Relaxed crystal structures

AlMoO3 (R-3), relaxed in HSE06:
{"group": "R-3", "cell": {"a": 4.815, "c": 14.591}, "sites": [["Al", "6c", 0, 0, 0.1536], ["Mo", "6c", 0, 0, 0.3428], ["O", "18f", 0.0143, 0.3651, 0.4258]]}

Al3MoO6 (R-3), relaxed in HSE06:
{"group": "R-3", "cell": {"a": 4.78, "c": 27.62}, "sites": [["Mo", "6c", 0, 0, 0.3287], ["Al", "6c", 0, 0, 0.4298], ["Al", "6c", 0, 0, 0.176], ["Al", "6c", 0, 0, 0.081], ["O", "18f", 0.6929, -0.0002, 0.1276], ["O", "18f", 0.3177, 0.0165, 0.3825]]}

Al3MoO6 (Pna21), relaxed in r2SCAN+U:
{"group": "Pna2_1", "cell": {"a": 4.945, "b": 8.492, "c": 9.383}, "sites": [["Al", "4a", 0.6757, 0.841, -0.0116], ["Mo", "4a", 0.1753, 0.3355, 0.7723], ["Al", "4a", 0.825, 0.6557, 0.6927], ["Al", "4a", 0.661, 0.4758, 0.003], ["O", "4a", 0.346, 0.8362, 0.8861], ["O", "4a", 0.0066, 0.4931, 0.6178], ["O", "4a", 0.4842, 0.6652, 0.6397], ["O", "4a", 0.5104, 0.6765, 0.1037], ["O", "4a", 0.8331, 0.3423, 0.8918], ["O", "4a", 0.3506, 0.5019, 0.9026]]}
